Relaxed structures from a DFT study of NH2 adsorbed on Ru(0001) precovered with 0.6 cymene per nm²

They can include metastable forms and reference structures, such as a clean host or a free molecule. Learned potentials proposed many of the starting structures, and made any amorphous part.

A slab (C10H16NRu100), relaxed in rev-vdW-DF2 with the first 50 atoms held:
127
Lattice="13.5531 0 0 -6.7765 11.7373 0 0 0 25" pbc="T T F"
Ru 0 1.565 6
Ru 2.711 1.565 6
Ru 5.421 1.565 6
Ru 8.132 1.565 6
Ru 10.842 1.565 6
Ru -1.355 3.912 6
Ru 1.355 3.912 6
Ru 4.066 3.912 6
Ru 6.777 3.912 6
Ru 9.487 3.912 6
Ru -2.711 6.26 6
Ru 0 6.26 6
Ru 2.711 6.26 6
Ru 5.421 6.26 6
Ru 8.132 6.26 6
Ru -4.066 8.607 6
Ru -1.355 8.607 6
Ru 1.355 8.607 6
Ru 4.066 8.607 6
Ru 6.776 8.607 6
Ru -5.421 10.955 6
Ru -2.711 10.955 6
Ru 0 10.955 6
Ru 2.711 10.955 6
Ru 5.421 10.955 6
Ru 1.355 0.782 8.138
Ru 4.066 0.782 8.138
Ru 6.777 0.782 8.138
Ru 9.487 0.782 8.138
Ru 12.198 0.782 8.138
Ru 0 3.13 8.138
Ru 2.711 3.13 8.138
Ru 5.421 3.13 8.138
Ru 8.132 3.13 8.138
Ru 10.843 3.13 8.138
Ru -1.355 5.477 8.138
Ru 1.355 5.477 8.138
Ru 4.066 5.477 8.138
Ru 6.777 5.477 8.138
Ru 9.487 5.477 8.138
Ru -2.711 7.825 8.138
Ru 0 7.825 8.138
Ru 2.711 7.825 8.138
Ru 5.421 7.825 8.138
Ru 8.132 7.825 8.138
Ru -4.066 10.172 8.138
Ru -1.355 10.172 8.138
Ru 1.355 10.172 8.138
Ru 4.066 10.172 8.138
Ru 6.777 10.172 8.138
Ru 8.127 1.567 10.248
Ru -0.003 1.563 10.279
Ru 2.71 1.565 10.27
Ru 5.415 1.566 10.282
Ru 10.836 1.571 10.274
Ru -1.355 3.912 10.283
Ru 1.351 3.913 10.277
Ru 4.059 3.916 10.286
Ru 6.773 3.917 10.284
Ru 9.488 3.909 10.275
Ru -2.717 6.261 10.274
Ru 0.003 6.258 10.27
Ru 2.708 6.263 10.277
Ru 5.422 6.26 10.271
Ru 8.12 6.259 10.256
Ru -4.074 8.612 10.272
Ru -1.36 8.613 10.274
Ru 1.356 8.607 10.282
Ru 4.066 8.61 10.279
Ru 6.782 8.598 10.274
Ru -5.411 10.955 10.274
Ru -2.716 10.965 10.257
Ru 0.003 10.956 10.277
Ru 2.703 10.957 10.273
Ru 5.412 10.96 10.265
Ru 4.013 0.745 12.327
Ru 1.35 0.8 12.344
Ru 12.233 0.779 12.33
Ru 0.001 3.117 12.341
Ru 2.684 3.129 12.336
Ru -1.359 5.478 12.338
Ru 1.356 5.477 12.341
Ru 4.058 5.499 12.337
Ru 6.782 5.54 12.329
Ru 9.5 5.505 12.324
Ru -2.66 7.795 12.318
Ru -0.002 7.829 12.338
Ru 2.722 7.829 12.341
Ru 5.404 7.818 12.345
Ru -1.372 10.146 12.325
Ru 4.089 10.143 12.33
Ru 6.725 10.203 12.302
Ru 6.74 0.761 12.366
Ru 9.521 0.76 12.405
Ru 5.375 3.156 12.366
Ru 8.129 3.167 12.362
Ru 10.88 3.169 12.355
Ru 8.136 7.848 12.421
Ru 1.345 10.12 12.356
Ru -4.084 10.156 12.421
N -4.787 9.023 14.053
H 5.005 3.379 14.204
C 8.234 0.096 14.41
C 9.401 2.242 14.412
C 6.955 0.773 14.528
C 9.486 0.805 14.548
C 8.139 2.95 14.518
C 6.9 2.209 14.599
H 10.302 2.816 14.688
H -4.07 8.608 14.656
H 8.045 9.439 14.651
H 1.464 10.763 14.683
H 6.13 0.187 14.931
H 8.179 3.957 14.931
H 11.588 0.668 15.05
H 4.297 1.154 15.044
C 5.628 2.902 15.067
H 3.95 10.845 15.07
C 10.63 0.182 15.303
H 6.428 4.923 15.392
C 4.612 1.966 15.722
C 5.89 4.135 15.94
H 3.705 2.532 15.979
H 4.93 4.564 16.259
H 10.47 0.286 16.393
H 5.023 1.523 16.643
H 6.468 3.861 16.837

A slab (C10H16NRu100), relaxed in rev-vdW-DF2 with the first 50 atoms held:
127
Lattice="13.5531 0 0 -6.7765 11.7373 0 0 0 25" pbc="T T F"
Ru 0 1.565 6
Ru 2.711 1.565 6
Ru 5.421 1.565 6
Ru 8.132 1.565 6
Ru 10.842 1.565 6
Ru -1.355 3.912 6
Ru 1.355 3.912 6
Ru 4.066 3.912 6
Ru 6.777 3.912 6
Ru 9.487 3.912 6
Ru -2.711 6.26 6
Ru 0 6.26 6
Ru 2.711 6.26 6
Ru 5.421 6.26 6
Ru 8.132 6.26 6
Ru -4.066 8.607 6
Ru -1.355 8.607 6
Ru 1.355 8.607 6
Ru 4.066 8.607 6
Ru 6.776 8.607 6
Ru -5.421 10.955 6
Ru -2.711 10.955 6
Ru 0 10.955 6
Ru 2.711 10.955 6
Ru 5.421 10.955 6
Ru 1.355 0.782 8.138
Ru 4.066 0.782 8.138
Ru 6.777 0.782 8.138
Ru 9.487 0.782 8.138
Ru 12.198 0.782 8.138
Ru 0 3.13 8.138
Ru 2.711 3.13 8.138
Ru 5.421 3.13 8.138
Ru 8.132 3.13 8.138
Ru 10.843 3.13 8.138
Ru -1.355 5.477 8.138
Ru 1.355 5.477 8.138
Ru 4.066 5.477 8.138
Ru 6.777 5.477 8.138
Ru 9.487 5.477 8.138
Ru -2.711 7.825 8.138
Ru 0 7.825 8.138
Ru 2.711 7.825 8.138
Ru 5.421 7.825 8.138
Ru 8.132 7.825 8.138
Ru -4.066 10.172 8.138
Ru -1.355 10.172 8.138
Ru 1.355 10.172 8.138
Ru 4.066 10.172 8.138
Ru 6.777 10.172 8.138
Ru 5.423 1.568 10.25
Ru -0.003 1.564 10.276
Ru 2.715 1.571 10.272
Ru 8.128 1.568 10.285
Ru 10.841 1.562 10.274
Ru -1.355 3.912 10.274
Ru 1.353 3.91 10.281
Ru 4.065 3.909 10.278
Ru 6.781 3.909 10.282
Ru 9.489 3.911 10.284
Ru -2.71 6.258 10.277
Ru -0.002 6.256 10.272
Ru 2.72 6.258 10.279
Ru 5.425 6.257 10.261
Ru 8.134 6.262 10.274
Ru -4.067 8.607 10.276
Ru -1.356 8.601 10.283
Ru 1.358 8.613 10.272
Ru 4.075 8.612 10.27
Ru 6.772 8.597 10.271
Ru 0 10.949 10.278
Ru -5.415 10.957 10.267
Ru -2.705 10.953 10.276
Ru 2.708 10.959 10.257
Ru 5.409 10.957 10.274
Ru 1.322 0.776 12.329
Ru 9.527 0.761 12.329
Ru 12.203 0.798 12.344
Ru 0.002 3.118 12.339
Ru 10.842 3.122 12.341
Ru 8.177 3.151 12.35
Ru -1.355 5.474 12.34
Ru 1.357 5.477 12.338
Ru 4.042 5.506 12.335
Ru 6.786 5.53 12.33
Ru 9.494 5.483 12.339
Ru -2.728 7.813 12.336
Ru 0.012 7.805 12.335
Ru 2.655 7.803 12.319
Ru 8.16 7.829 12.339
Ru 1.387 10.148 12.325
Ru -4.094 10.155 12.326
Ru 6.831 10.2 12.304
Ru 4.047 0.769 12.352
Ru 6.804 0.768 12.377
Ru 2.667 3.16 12.357
Ru 5.443 3.186 12.432
Ru 5.407 7.863 12.402
Ru -1.341 10.115 12.359
Ru 4.084 10.149 12.419
N 4.8 9.023 14.057
C 4.135 2.352 14.366
H -1.662 9.846 14.416
C 4.22 0.905 14.496
C 6.697 1.102 14.541
C 6.571 2.55 14.461
H 6.925 5.488 14.527
C 5.522 0.289 14.588
H 3.151 2.796 14.614
C 5.29 3.207 14.575
H 5.521 9.448 14.65
H 7.468 3.124 14.739
H 4.362 5.132 14.731
H 4.079 8.62 14.664
H 3.368 0.378 14.935
H 7.625 0.697 14.954
C -1.156 10.612 15.079
H -0.118 10.293 15.229
C 5.094 4.524 15.321
C 6.368 5.34 15.482
H 6.14 6.347 15.86
H -1.718 10.501 16.023
H 7.075 4.86 16.178
H 3.486 3.777 16.623
C 4.466 4.269 16.702
H 4.324 5.22 17.236
H 5.125 3.629 17.311

A slab (C10H16NRu100), relaxed in rev-vdW-DF2 with the first 50 atoms held:
127
Lattice="13.5531 0 0 -6.7765 11.7373 0 0 0 25" pbc="T T F"
Ru 0 1.565 6
Ru 2.711 1.565 6
Ru 5.421 1.565 6
Ru 8.132 1.565 6
Ru 10.842 1.565 6
Ru -1.355 3.912 6
Ru 1.355 3.912 6
Ru 4.066 3.912 6
Ru 6.777 3.912 6
Ru 9.487 3.912 6
Ru -2.711 6.26 6
Ru 0 6.26 6
Ru 2.711 6.26 6
Ru 5.421 6.26 6
Ru 8.132 6.26 6
Ru -4.066 8.607 6
Ru -1.355 8.607 6
Ru 1.355 8.607 6
Ru 4.066 8.607 6
Ru 6.776 8.607 6
Ru -5.421 10.955 6
Ru -2.711 10.955 6
Ru 0 10.955 6
Ru 2.711 10.955 6
Ru 5.421 10.955 6
Ru 1.355 0.782 8.138
Ru 4.066 0.782 8.138
Ru 6.777 0.782 8.138
Ru 9.487 0.782 8.138
Ru 12.198 0.782 8.138
Ru 0 3.13 8.138
Ru 2.711 3.13 8.138
Ru 5.421 3.13 8.138
Ru 8.132 3.13 8.138
Ru 10.843 3.13 8.138
Ru -1.355 5.477 8.138
Ru 1.355 5.477 8.138
Ru 4.066 5.477 8.138
Ru 6.777 5.477 8.138
Ru 9.487 5.477 8.138
Ru -2.711 7.825 8.138
Ru 0 7.825 8.138
Ru 2.711 7.825 8.138
Ru 5.421 7.825 8.138
Ru 8.132 7.825 8.138
Ru -4.066 10.172 8.138
Ru -1.355 10.172 8.138
Ru 1.355 10.172 8.138
Ru 4.066 10.172 8.138
Ru 6.777 10.172 8.138
Ru 9.486 3.914 10.249
Ru -0.001 1.565 10.267
Ru 2.713 1.564 10.27
Ru 5.417 1.569 10.268
Ru 8.138 1.568 10.281
Ru 10.838 1.566 10.274
Ru -1.357 3.916 10.276
Ru 1.352 3.907 10.276
Ru 4.063 3.913 10.272
Ru 6.776 3.91 10.281
Ru -2.708 6.256 10.276
Ru -0.005 6.258 10.28
Ru 2.713 6.258 10.274
Ru 5.423 6.261 10.282
Ru 8.133 6.264 10.276
Ru -4.07 8.609 10.27
Ru -1.359 8.61 10.274
Ru 1.355 8.614 10.271
Ru 4.072 8.614 10.272
Ru 6.775 8.598 10.274
Ru -5.41 10.962 10.272
Ru -2.707 10.957 10.272
Ru -0.003 10.954 10.275
Ru 2.711 10.963 10.279
Ru 5.411 10.962 10.279
Ru 1.362 0.787 12.34
Ru 4.071 0.786 12.34
Ru 6.751 0.757 12.331
Ru 12.235 0.768 12.332
Ru 0.04 3.111 12.329
Ru 2.717 3.14 12.343
Ru 5.383 3.11 12.329
Ru 1.353 5.471 12.34
Ru 4.034 5.464 12.332
Ru -0.009 7.821 12.339
Ru 2.657 7.799 12.314
Ru -2.709 7.864 12.331
Ru 8.153 7.872 12.332
Ru -4.059 10.171 12.342
Ru -1.342 10.17 12.342
Ru 1.338 10.18 12.334
Ru 6.836 10.202 12.307
Ru 9.495 0.729 12.354
Ru 8.105 3.111 12.365
Ru 10.884 3.107 12.41
Ru -1.312 5.499 12.354
Ru 6.738 5.508 12.361
Ru 9.49 5.514 12.365
Ru 5.395 7.871 12.396
Ru 4.091 10.156 12.414
N 4.773 9.019 14.062
H 6.371 5.74 14.191
C 9.562 2.454 14.418
C 10.794 4.564 14.414
C 8.303 3.168 14.527
C 9.551 5.308 14.522
C 10.835 3.126 14.553
C 8.292 4.608 14.598
H 9.537 1.386 14.693
H -1.842 5.112 14.69
H 4.044 8.618 14.661
H 5.49 9.439 14.663
H 7.461 2.609 14.936
H 9.625 6.315 14.933
H 12.04 1.395 15.042
H -0.619 2.936 15.057
C 7.041 5.34 15.06
H 5.684 3.618 15.206
H 7.871 7.369 15.208
C 11.964 2.466 15.299
C 6.051 4.454 15.822
C 7.334 6.633 15.828
H 5.171 5.049 16.105
H 6.384 7.098 16.132
H 11.804 2.548 16.39
H 6.512 4.051 16.738
H 7.926 6.426 16.733
